Relaxed structures from a DFT study of a vacancy of Zr in ZrO2 (P21/c)

They can include metastable forms and reference structures, such as a clean host or a free molecule. Learned potentials proposed many of the starting structures, and made any amorphous part.

A periodic cell (O96Zr47, charge -4), relaxed in HSE06:
143
Lattice="-4.2653 -10.3944 -5.2491 4.2653 -10.3944 5.2491 -11.1837 5.1972 5.2491" pbc="T T T"
Zr -3.39 -10.192 -3.754
O -4.969 -9.079 -2.686
O -4.497 -11.702 -2.461
O -4.476 -6.563 -2.515
O -2.608 -14.669 -1.839
O -7.785 -9.518 -1.805
O -2.601 -9.496 -1.842
O -2.646 -4.387 -1.812
Zr -6.055 -10.618 -1.517
Zr -6.03 -5.412 -1.543
Zr -3.825 -13.2 -1.114
Zr -8.961 -8.014 -1.093
Zr -3.809 -8.036 -1.1
O -2.099 -17.273 -0.774
O -7.26 -12.114 -0.797
O -2.126 -12.072 -0.782
O -12.366 -6.916 -0.806
O -7.235 -6.918 -0.807
O -2.095 -6.938 -0.797
O -5.387 -14.309 -0.136
O -0.249 -14.311 -0.126
O -10.518 -9.14 -0.119
O -5.398 -9.137 -0.098
O -0.219 -9.126 -0.119
O -0.232 -3.963 -0.124
O -10.496 -3.945 -0.126
O -5.406 -3.944 -0.11
O -0.142 -19.404 0.047
O -4.943 -11.657 0.14
O -10.055 -6.466 0.128
O -4.912 -6.468 0.103
O -3.058 -13.876 0.787
O -8.207 -8.67 0.815
O -3.075 -8.701 0.798
O -13.243 -3.582 0.766
O -8.206 -3.465 0.818
O -3.08 -3.51 0.843
Zr -1.345 -2.319 0.997
Zr -1.308 -18.014 1.082
Zr -6.517 -12.794 1.096
Zr -1.327 -12.761 1.094
Zr -11.659 -7.574 1.094
Zr -6.488 -7.578 1.092
Zr -1.33 -7.604 1.104
Zr -11.646 -2.394 1.089
Zr -6.479 -2.375 1.095
Zr -4.231 -15.37 1.523
Zr 0.9 -15.37 1.518
Zr -9.414 -10.177 1.543
Zr -4.266 -10.185 1.542
Zr -9.399 -4.98 1.528
Zr -4.255 -4.983 1.516
Zr 0.899 -4.955 1.513
Zr -4.249 0.233 1.525
Zr 1.045 -10.189 1.633
O -2.53 -16.453 1.832
O -7.69 -11.279 1.824
O -2.57 -11.307 1.843
O -7.665 -6.054 1.788
O -2.54 -6.099 1.822
O -7.689 -0.872 1.816
O -2.554 -0.871 1.837
O -12.808 -6.098 1.853
O -5.801 -14.251 2.5
O -0.678 -14.27 2.482
O -5.837 -9.061 2.509
O -10.963 -9.027 2.51
O -0.811 -9.048 2.508
O -10.954 -3.863 2.509
O -5.822 -3.865 2.504
O -0.669 -3.854 2.494
O -5.829 1.348 2.508
O -0.228 -11.735 2.738
O -5.357 -6.549 2.714
O -0.206 -6.527 2.737
O -5.377 -1.336 2.748
O -5.335 -16.93 2.756
O -10.512 -11.66 2.77
O -5.378 -11.734 2.76
O -10.482 -6.514 2.751
O -10.504 -1.342 2.751
O -8.608 -14.714 3.423
O -3.49 -14.701 3.437
O -8.656 -9.529 3.428
O -3.525 -9.532 3.435
O 1.52 -9.448 3.404
O -8.645 -4.328 3.434
O -3.51 -4.333 3.429
O -8.659 0.91 3.408
Zr -6.93 -15.815 3.714
Zr -12.086 -10.608 3.737
Zr -6.952 -10.63 3.74
Zr -1.765 -10.598 3.709
Zr -12.07 -5.414 3.737
Zr -6.927 -5.431 3.716
Zr -1.777 -5.412 3.707
Zr -12.081 -0.231 3.726
Zr -6.961 -0.203 3.717
Zr 0.464 -8.037 4.137
Zr -9.915 2.475 4.134
Zr -9.892 -13.277 4.159
Zr -4.683 -13.204 4.157
Zr 0.522 -13.191 4.173
Zr -9.834 -8 4.162
Zr -4.703 -8.016 4.151
Zr -9.84 -2.824 4.167
Zr -4.704 -2.837 4.162
O -8.07 -6.99 4.35
O -2.973 -6.927 4.428
O -8.126 -1.7 4.434
O 2.169 -12.251 4.459
O -8.136 -12.116 4.452
O -2.978 -12.103 4.459
O -6.249 -9.153 5.132
O -1.127 -9.132 5.144
O -6.278 -3.939 5.107
O -5.79 -6.448 5.295
O -5.801 -11.666 5.377
O -10.943 -11.616 5.364
O -0.657 -11.649 5.374
O -10.972 -6.48 5.351
O -0.687 -6.418 5.379
O -10.951 -1.271 5.37
O -5.799 -1.264 5.379
O -10.793 3.808 5.516
O -9.087 -8.71 6.04
O -3.941 -8.67 6.043
O -3.933 -3.5 6.03
O -9.074 -3.44 6.041
O -9.04 1.663 6.028
O 1.18 -8.643 6.091
Zr -2.229 -7.557 6.344
Zr -7.35 -7.544 6.372
Zr -7.356 -2.371 6.373
Zr -5.148 -10.156 6.795
O -8.554 -6.106 6.827
Zr -5.201 -5.003 6.825
O -8.58 -11.319 7.077
O -3.366 -6.047 7.053
O -8.576 -0.885 7.095
O -6.56 -3.722 7.69
O -6.763 -9.101 7.764
O -6.027 -6.658 7.83

A periodic cell (O96Zr47, charge -4), relaxed in DD-r2SCAN (20.6% exact exchange):
143
Lattice="-4.2734 -10.3983 -5.2344 4.2734 -10.3983 5.2344 -11.1317 5.1992 5.2344" pbc="T T T"
Zr -3.396 -10.199 -3.743
O -4.971 -9.077 -2.673
O -4.488 -11.708 -2.459
O -4.465 -6.567 -2.514
O -2.626 -14.7 -1.809
O -7.787 -9.546 -1.778
O -2.618 -9.526 -1.811
O -2.669 -4.422 -1.778
Zr -6.043 -10.617 -1.511
Zr -6.016 -5.408 -1.536
Zr -3.819 -13.199 -1.109
Zr -8.939 -8.01 -1.089
Zr -3.803 -8.033 -1.095
O -2.075 -17.309 -0.797
O -7.224 -12.143 -0.814
O -2.101 -12.103 -0.8
O -2.071 -6.969 -0.82
O -12.316 -6.942 -0.822
O -7.199 -6.945 -0.823
O -5.377 -14.317 -0.128
O -0.251 -14.32 -0.116
O -10.493 -9.144 -0.11
O -5.39 -9.142 -0.09
O -0.223 -9.134 -0.111
O -0.234 -3.967 -0.114
O -10.473 -3.946 -0.119
O -5.397 -3.948 -0.102
O -0.149 -19.417 0.047
O -4.919 -11.66 0.135
O -10.017 -6.463 0.122
O -4.89 -6.467 0.098
O -3.063 -13.856 0.808
O -3.08 -8.676 0.819
O -8.198 -8.645 0.839
O -13.221 -3.552 0.791
O -8.197 -3.439 0.84
O -3.09 -3.472 0.864
Zr -1.335 -2.323 0.994
Zr -1.301 -18.026 1.08
Zr -6.492 -12.804 1.095
Zr -1.315 -12.77 1.092
Zr -11.618 -7.58 1.093
Zr -6.463 -7.583 1.094
Zr -1.319 -7.61 1.1
Zr -11.604 -2.397 1.087
Zr -6.453 -2.381 1.093
Zr -4.214 -15.381 1.518
Zr 0.903 -15.381 1.517
Zr -9.381 -10.186 1.54
Zr -4.247 -10.192 1.539
Zr -9.366 -4.985 1.525
Zr -4.236 -4.986 1.512
Zr 0.902 -4.962 1.511
Zr -4.232 0.228 1.52
Zr 1.057 -10.198 1.625
O -2.496 -16.433 1.805
O -7.641 -11.256 1.798
O -2.536 -11.285 1.817
O -12.748 -6.075 1.828
O -2.505 -6.072 1.792
O -7.616 -6.026 1.763
O -7.639 -0.846 1.791
O -2.521 -0.846 1.81
O -5.781 -14.254 2.5
O -0.671 -14.271 2.485
O -5.816 -9.061 2.512
O -10.928 -9.027 2.512
O -0.802 -9.044 2.507
O -10.919 -3.861 2.509
O -5.803 -3.864 2.506
O -0.665 -3.849 2.492
O -5.809 1.352 2.508
O -5.302 -16.937 2.741
O -5.344 -11.74 2.746
O -0.204 -11.741 2.721
O -5.322 -6.551 2.702
O -10.433 -6.519 2.738
O -0.186 -6.531 2.723
O -10.455 -1.344 2.737
O -5.34 -1.338 2.734
O -10.464 -11.667 2.757
O -8.588 -14.741 3.436
O -8.64 -9.565 3.448
O -3.515 -9.559 3.447
O 1.501 -9.501 3.425
O -3.501 -4.357 3.44
O -8.633 0.887 3.42
O -3.484 -14.732 3.451
O -8.627 -4.358 3.454
Zr -6.895 -15.815 3.703
Zr -12.033 -10.605 3.728
Zr -6.916 -10.628 3.732
Zr -1.741 -10.595 3.699
Zr -12.018 -5.41 3.728
Zr -6.894 -5.429 3.713
Zr -1.753 -5.408 3.697
Zr -12.032 -0.224 3.718
Zr -6.922 -0.198 3.708
Zr -9.851 -13.275 4.148
Zr -4.653 -13.204 4.146
Zr -4.673 -8.013 4.14
Zr 0.482 -8.042 4.124
Zr -9.869 2.476 4.124
Zr 0.537 -13.189 4.158
Zr -9.787 -7.996 4.15
Zr -9.796 -2.817 4.156
Zr -4.675 -2.834 4.151
O -8 -7.037 4.301
O 2.212 -12.293 4.411
O -8.074 -12.146 4.419
O -2.932 -12.132 4.425
O -2.929 -6.95 4.394
O -8.064 -1.727 4.398
O -6.219 -9.155 5.129
O -1.111 -9.137 5.136
O -6.248 -3.941 5.103
O -10.882 -11.62 5.346
O -10.908 -6.479 5.334
O -5.742 -6.448 5.277
O -10.893 -1.267 5.347
O -5.753 -11.664 5.356
O -0.624 -11.65 5.35
O -0.655 -6.42 5.357
O -5.753 -1.261 5.358
O -10.735 3.815 5.494
O -3.921 -8.651 6.045
O -3.915 -3.479 6.035
O -9.005 1.687 6.034
O -9.059 -8.669 6.059
O 1.181 -8.62 6.097
O -9.058 -3.393 6.058
Zr -2.196 -7.562 6.326
Zr -7.299 -7.552 6.353
Zr -7.31 -2.376 6.357
O -8.444 -6.033 6.727
Zr -5.106 -10.165 6.777
Zr -5.169 -5.008 6.811
O -8.506 -11.289 7.033
O -3.319 -6.028 7.016
O -8.502 -0.854 7.054
O -6.522 -3.721 7.679
O -6.717 -9.101 7.751
O -5.979 -6.665 7.809

A periodic cell (O96Zr47, charge -4), relaxed in r2SCAN:
143
Lattice="-4.2817 -10.4501 -5.2588 4.2817 -10.4501 5.2588 -11.1779 5.2251 5.2588" pbc="T T T"
Zr -3.406 -10.247 -3.763
O -4.988 -9.123 -2.688
O -4.497 -11.767 -2.472
O -4.474 -6.601 -2.525
O -2.634 -14.778 -1.812
O -7.811 -9.595 -1.783
O -2.626 -9.577 -1.815
O -2.674 -4.444 -1.783
Zr -6.06 -10.674 -1.516
Zr -6.034 -5.439 -1.541
Zr -3.833 -13.269 -1.117
Zr -8.972 -8.055 -1.097
Zr -3.816 -8.077 -1.103
O -2.081 -17.399 -0.806
O -7.249 -12.205 -0.823
O -2.107 -12.167 -0.81
O -12.359 -6.98 -0.83
O -7.224 -6.981 -0.831
O -2.076 -7.006 -0.828
O -5.399 -14.389 -0.131
O -0.255 -14.393 -0.118
O -10.534 -9.19 -0.112
O -5.412 -9.188 -0.093
O -0.226 -9.182 -0.11
O -10.514 -3.967 -0.12
O -5.419 -3.968 -0.104
O -0.239 -3.987 -0.115
O -0.156 -19.517 0.041
O -4.933 -11.717 0.135
O -10.049 -6.495 0.123
O -4.904 -6.499 0.099
O -3.075 -13.922 0.816
O -8.228 -8.687 0.846
O -3.092 -8.715 0.827
O -13.271 -3.565 0.8
O -8.226 -3.455 0.848
O -3.101 -3.487 0.872
Zr -1.34 -2.33 1
Zr -1.304 -18.112 1.088
Zr -6.515 -12.863 1.102
Zr -1.32 -12.83 1.099
Zr -11.658 -7.613 1.1
Zr -6.486 -7.617 1.1
Zr -1.323 -7.643 1.108
Zr -11.645 -2.404 1.094
Zr -6.475 -2.389 1.1
Zr -4.232 -15.453 1.523
Zr 0.903 -15.452 1.522
Zr -9.418 -10.232 1.545
Zr -4.266 -10.238 1.544
Zr -9.403 -5.005 1.53
Zr -4.255 -5.007 1.517
Zr 0.901 -4.983 1.516
Zr -4.252 0.234 1.526
Zr 1.056 -10.244 1.63
O -2.507 -16.513 1.809
O -7.671 -11.31 1.803
O -2.547 -11.337 1.82
O -12.794 -6.1 1.831
O -7.647 -6.055 1.769
O -2.516 -6.099 1.796
O -7.669 -0.848 1.795
O -2.532 -0.847 1.814
O -5.808 -14.325 2.511
O -0.679 -14.341 2.496
O -10.973 -9.072 2.523
O -5.843 -9.105 2.522
O -0.811 -9.088 2.519
O -10.964 -3.879 2.52
O -5.83 -3.882 2.517
O -0.673 -3.867 2.502
O -5.836 1.359 2.519
O -0.206 -11.8 2.735
O -5.341 -6.584 2.716
O -0.186 -6.564 2.737
O -5.359 -1.346 2.748
O -5.322 -17.022 2.754
O -5.363 -11.799 2.76
O -10.501 -11.728 2.771
O -10.471 -6.552 2.752
O -10.492 -1.351 2.751
O 1.507 -9.554 3.444
O -8.668 0.89 3.441
O -8.624 -14.817 3.456
O -3.501 -14.808 3.471
O -8.673 -9.613 3.467
O -3.531 -9.609 3.467
O -8.661 -4.381 3.473
O -3.517 -4.38 3.459
Zr -6.923 -15.898 3.723
Zr -12.08 -10.664 3.748
Zr -1.75 -10.653 3.718
Zr -6.921 -5.46 3.731
Zr -12.064 -5.441 3.748
Zr -1.762 -5.44 3.716
Zr -12.077 -0.23 3.738
Zr -6.95 -0.203 3.728
Zr -6.943 -10.686 3.751
Zr 0.476 -8.087 4.142
Zr -9.913 2.485 4.141
Zr -9.894 -13.345 4.166
Zr -4.677 -13.274 4.163
Zr 0.533 -13.258 4.176
Zr -4.696 -8.058 4.156
Zr -9.83 -8.04 4.167
Zr -4.698 -2.852 4.168
Zr -9.838 -2.835 4.173
O -8.038 -7.068 4.322
O 2.215 -12.351 4.429
O -8.109 -12.208 4.437
O -2.949 -12.195 4.441
O -2.946 -6.986 4.411
O -8.099 -1.739 4.415
O -6.28 -3.962 5.126
O -6.252 -9.201 5.151
O -1.125 -9.183 5.159
O -5.766 -6.48 5.304
O -10.924 -11.678 5.372
O -5.777 -11.722 5.382
O -0.63 -11.708 5.377
O -10.951 -6.511 5.361
O -0.66 -6.452 5.383
O -10.934 -1.273 5.374
O -5.776 -1.267 5.384
O -10.778 3.838 5.516
O -9.098 -8.712 6.089
O -3.942 -8.691 6.077
O 1.179 -8.663 6.127
O -3.936 -3.493 6.067
O -9.095 -3.411 6.089
O -9.045 1.7 6.068
Zr -7.331 -7.585 6.384
Zr -2.211 -7.595 6.358
Zr -7.342 -2.382 6.388
Zr -5.134 -10.211 6.806
O -8.487 -6.067 6.769
Zr -5.199 -5.029 6.84
O -3.342 -6.056 7.046
O -8.546 -11.342 7.063
O -8.541 -0.855 7.082
O -6.564 -3.744 7.715
O -6.754 -9.144 7.787
O -6.009 -6.694 7.849
